Relaxed structures: F-43m AlSb(110) on F-43m GaSb(110)

1 cell of AlSb(110) on 1 of GaSb(110), with [1-10] along [1-10]; the film is strained by −0.9% and −0.9% in the plane and +0.7% along its normal. The learned potential PET-MAD placed the film on the substrate, for up to three pairs of terminations. DFT then relaxed up to 6 Å on each side of the interface, with the rest of the substrate held and the rest of the film rigid, and the same atoms of each slab alone.

The strained slab of F-43m AlSb(110) alone (11 Al and 11 Sb atoms), relaxed in r2SCAN+rVV10:
22
Lattice="4.3202 0 0 0 6.1097 0 0 0 35.84" pbc="T T F"
Sb 4.292 4.818 6.693
Al 2.129 3.567 7.518
Al 4.3 6.097 9.044
Sb 2.14 1.544 9.195
Sb 4.298 4.641 11.312
Al 2.136 3.093 11.365
Al 4.3 0.013 13.53
Sb 2.137 1.557 13.53
Al 2.139 3.068 15.725
Sb 4.297 4.612 15.725
Al 4.3 0.013 17.92
Sb 2.137 1.557 17.92
Al 2.139 3.068 20.115
Sb 4.297 4.612 20.115
Al 4.3 0.013 22.31
Sb 2.137 1.557 22.31
Al 2.141 3.09 24.477
Sb 4.301 4.64 24.527
Sb 2.141 1.541 26.647
Al 4.303 6.093 26.796
Al 2.136 3.558 28.333
Sb 4.296 4.817 29.147
